Relaxed structures: P42/mnm GeO2(100) on Fm-3m CsH(100)

3 cells of GeO2(100) on 2 of CsH(100), with [010] along [011]; the film is strained by +3.5% and +1.5% in the plane and −2.5% along its normal. The learned potential PET-MAD placed the film on the substrate, for up to three pairs of terminations. DFT then relaxed up to 6 Å on each side of the interface, with the rest of the substrate held and the rest of the film rigid, and the same atoms of each slab alone.

The interface (12 Cs, 24 Ge, 12 H and 48 O atoms), relaxed in r2SCAN+rVV10:
96
Lattice="4.4652 0 0 0 8.9303 0 0 0 50.4" pbc="T T F"
Cs 2.232 2.231 7.066
H 4.46 4.459 7.131
Cs 2.232 6.696 7.066
H 4.46 8.924 7.131
Cs 0.012 0.009 10.22
H 2.224 2.231 10.207
Cs 0.012 4.474 10.22
H 2.224 6.696 10.207
H 0 0 13.386
Cs 2.233 2.233 13.386
H 0 4.465 13.386
Cs 2.233 6.698 13.386
Cs 0 0 16.543
H 2.233 2.233 16.543
Cs 0 4.465 16.543
H 2.233 6.698 16.543
H 4.456 0.003 19.71
H 4.456 4.469 19.741
Cs 2.223 2.223 19.829
Cs 2.225 6.715 19.831
H 2.217 2.247 22.887
H 2.217 6.718 22.89
Cs 4.432 4.481 23.262
Cs 4.446 0.016 23.465
O 0.552 1.492 26.284
O 0.55 4.481 26.279
O 0.552 7.47 26.285
Ge 1.056 0.016 27.296
Ge 1.049 2.989 27.271
Ge 1.049 5.974 27.271
O 2.109 1.503 28.063
O 2.109 4.481 28.053
O 2.109 7.46 28.062
O 4.245 0.016 28.587
O 4.245 2.992 28.575
O 4.245 5.971 28.575
Ge 3.362 1.506 29.437
Ge 3.362 4.482 29.43
Ge 3.362 7.457 29.438
O 2.516 0.016 30.279
O 2.518 2.994 30.276
O 2.518 5.969 30.276
O 0.292 1.505 30.707
O 0.292 4.481 30.704
O 0.291 7.457 30.708
Ge 1.131 0.015 31.573
Ge 1.131 2.991 31.573
Ge 1.131 5.968 31.573
O 1.969 1.507 32.439
O 1.969 4.484 32.439
O 1.969 7.461 32.439
O 4.202 0.02 32.855
O 4.202 2.997 32.855
O 4.202 5.973 32.855
Ge 3.364 1.502 33.719
Ge 3.364 4.479 33.719
Ge 3.364 7.456 33.719
O 2.526 0.011 34.584
O 2.526 2.988 34.584
O 2.526 5.965 34.584
O 0.293 1.5 35.002
O 0.293 4.477 35.002
O 0.293 7.454 35.002
Ge 1.131 0.015 35.865
Ge 1.131 2.991 35.865
Ge 1.131 5.968 35.865
O 1.969 1.507 36.73
O 1.969 4.484 36.73
O 1.969 7.461 36.73
O 4.202 0.02 37.147
O 4.202 2.997 37.147
O 4.202 5.973 37.147
Ge 3.364 1.502 38.011
Ge 3.364 4.479 38.011
Ge 3.364 7.456 38.011
O 2.527 0.016 38.873
O 2.527 2.992 38.873
O 2.527 5.969 38.873
O 0.291 1.505 39.298
O 0.291 4.482 39.298
O 0.291 7.458 39.298
Ge 1.129 0.015 40.153
Ge 1.129 2.991 40.153
Ge 1.129 5.968 40.153
O 2.018 1.503 40.988
O 2.018 4.479 40.988
O 2.018 7.456 40.988
O 4.347 0.016 41.519
O 4.347 2.992 41.519
O 4.347 5.969 41.519
Ge 3.269 1.496 42.314
Ge 3.269 4.473 42.314
Ge 3.269 7.449 42.314
O 2.774 0.007 43.273
O 2.774 2.984 43.273
O 2.774 5.96 43.273

The strained slab of P42/mnm GeO2(100) alone (24 Ge and 48 O atoms), relaxed in r2SCAN+rVV10:
72
Lattice="4.4652 0 0 0 8.9303 0 0 0 30.24" pbc="T T F"
O 0.535 1.5 6.639
O 0.533 4.477 6.64
O 0.534 7.455 6.64
Ge 1.028 0.012 7.599
Ge 1.028 2.989 7.599
Ge 1.028 5.966 7.599
O 2.106 1.507 8.395
O 2.106 4.484 8.394
O 2.106 7.461 8.394
O 4.242 0.018 8.926
O 4.242 2.994 8.926
O 4.242 5.972 8.925
Ge 3.351 1.506 9.76
Ge 3.351 4.483 9.759
Ge 3.351 7.46 9.759
O 2.511 0.019 10.614
O 2.512 2.996 10.615
O 2.512 5.973 10.614
O 0.282 1.507 11.041
O 0.281 4.484 11.041
O 0.281 7.46 11.041
Ge 1.12 0.017 11.902
Ge 1.12 2.994 11.902
Ge 1.12 5.971 11.902
O 1.958 1.51 12.767
O 1.958 4.487 12.767
O 1.958 7.463 12.767
O 4.191 0.022 13.184
O 4.191 2.999 13.184
O 4.191 5.976 13.184
Ge 3.353 1.505 14.048
Ge 3.353 4.481 14.048
Ge 3.353 7.458 14.048
O 2.515 0.014 14.913
O 2.515 2.991 14.913
O 2.515 5.967 14.913
O 0.282 1.503 15.33
O 0.282 4.479 15.33
O 0.282 7.456 15.33
Ge 1.12 0.017 16.193
Ge 1.12 2.994 16.193
Ge 1.12 5.971 16.193
O 1.958 1.51 17.058
O 1.958 4.487 17.058
O 1.958 7.463 17.058
O 4.191 0.022 17.475
O 4.191 2.999 17.475
O 4.191 5.976 17.475
Ge 3.353 1.505 18.339
Ge 3.353 4.481 18.339
Ge 3.353 7.458 18.339
O 2.516 0.018 19.202
O 2.516 2.995 19.202
O 2.516 5.972 19.202
O 0.28 1.507 19.626
O 0.28 4.484 19.626
O 0.28 7.461 19.626
Ge 1.118 0.017 20.482
Ge 1.118 2.994 20.482
Ge 1.118 5.971 20.482
O 2.007 1.505 21.316
O 2.007 4.482 21.316
O 2.007 7.459 21.316
O 4.336 0.018 21.848
O 4.336 2.995 21.848
O 4.336 5.972 21.848
Ge 3.258 1.498 22.642
Ge 3.258 4.475 22.642
Ge 3.258 7.452 22.642
O 2.763 0.009 23.601
O 2.763 2.986 23.601
O 2.763 5.963 23.601
